Relaxed crystal structures

Zr3Pb (Pm-3n), relaxed in r2SCAN:
{"group": "Pm-3n", "cell": {"a": 5.682}, "sites": [["Zr", "6c", 0.25, 0, 0.5], ["Pb", "2a", 0, 0, 0]]}

Zr6AuPb (Pm-3), relaxed in r2SCAN:
{"group": "Pm-3", "cell": {"a": 5.588}, "sites": [["Zr", "6f", 0.2435, 0, 0.5], ["Au", "1a", 0, 0, 0], ["Pb", "1b", 0.5, 0.5, 0.5]]}

Zr6IrPb (Pm-3), relaxed in r2SCAN:
{"group": "Pm-3", "cell": {"a": 5.537}, "sites": [["Zr", "6f", 0.2377, 0, 0.5], ["Ir", "1a", 0, 0, 0], ["Pb", "1b", 0.5, 0.5, 0.5]]}

Zr4CdAl2 (Cmmm), relaxed in r2SCAN:
{"group": "Cmmm", "cell": {"a": 5.518, "b": 9.489, "c": 5.415}, "sites": [["Zr", "4k", 0, 0, 0.2601], ["Zr", "4j", 0, 0.327, 0.5], ["Cd", "2b", 0.5, 0, 0], ["Al", "4e", 0.25, 0.25, 0]]}

Zr4CdZn2 (Cmmm), relaxed in r2SCAN:
{"group": "Cmmm", "cell": {"a": 5.434, "b": 9.319, "c": 5.466}, "sites": [["Zr", "4k", 0, 0, 0.2593], ["Zr", "4j", 0, 0.3267, 0.5], ["Cd", "2b", 0.5, 0, 0], ["Zn", "4e", 0.25, 0.25, 0]]}

Zr4CdSi2 (Cmmm), relaxed in r2SCAN:
{"group": "Cmmm", "cell": {"a": 5.421, "b": 9.37, "c": 5.292}, "sites": [["Zr", "4k", 0, 0, 0.2604], ["Zr", "4j", 0, 0.3277, 0.5], ["Cd", "2b", 0.5, 0, 0], ["Si", "4e", 0.25, 0.25, 0]]}

Zr4CdGa2 (Cmmm), relaxed in r2SCAN:
{"group": "Cmmm", "cell": {"a": 5.503, "b": 9.456, "c": 5.349}, "sites": [["Zr", "4k", 0, 0, 0.2584], ["Zr", "4j", 0, 0.3276, 0.5], ["Cd", "2b", 0.5, 0, 0], ["Ga", "4e", 0.25, 0.25, 0]]}

Zr3CdAl3 (P-6m2), relaxed in r2SCAN:
{"group": "P-6m2", "cell": {"a": 5.343, "c": 5.521}, "sites": [["Zr", "2g", 0, 0, 0.2523], ["Zr", "1d", "1/3", "2/3", 0.5], ["Cd", "1f", "2/3", "1/3", 0.5], ["Al", "3j", 0.4965, 0.5035, 0]]}

Zr3CdAl3 (P-6m2), no spin, relaxed in r2SCAN:
{"group": "P-6m2", "cell": {"a": 5.354, "c": 5.493}, "sites": [["Zr", "2g", 0, 0, 0.2543], ["Zr", "1d", "1/3", "2/3", 0.5], ["Cd", "1f", "2/3", "1/3", 0.5], ["Al", "3j", 0.4959, 0.5041, 0]]}

Zr4Al2Pb (Cmmm), relaxed in r2SCAN:
{"group": "Cmmm", "cell": {"a": 5.549, "b": 9.709, "c": 5.422}, "sites": [["Zr", "4k", 0, 0, 0.2648], ["Zr", "4j", 0, 0.3237, 0.5], ["Pb", "2b", 0.5, 0, 0], ["Al", "4e", 0.25, 0.25, 0]]}

Zr4Cd2Pb (Cmmm), relaxed in r2SCAN:
{"group": "Cmmm", "cell": {"a": 5.647, "b": 10.021, "c": 5.493}, "sites": [["Zr", "4k", 0, 0, 0.2651], ["Zr", "4j", 0, 0.3302, 0.5], ["Pb", "2b", 0.5, 0, 0], ["Cd", "4e", 0.25, 0.25, 0]]}

Zr4Cd2In (Cmmm), relaxed in r2SCAN:
{"group": "Cmmm", "cell": {"a": 5.614, "b": 9.86, "c": 5.52}, "sites": [["Zr", "4k", 0, 0, 0.2658], ["Zr", "4j", 0, 0.3356, 0.5], ["In", "2b", 0.5, 0, 0], ["Cd", "4e", 0.25, 0.25, 0]]}

Zr4CdIn2 (Cmmm), relaxed in r2SCAN:
{"group": "Cmmm", "cell": {"a": 5.726, "b": 9.797, "c": 5.479}, "sites": [["Zr", "4k", 0, 0, 0.2644], ["Zr", "4j", 0, 0.3321, 0.5], ["Cd", "2b", 0.5, 0, 0], ["In", "4e", 0.25, 0.25, 0]]}
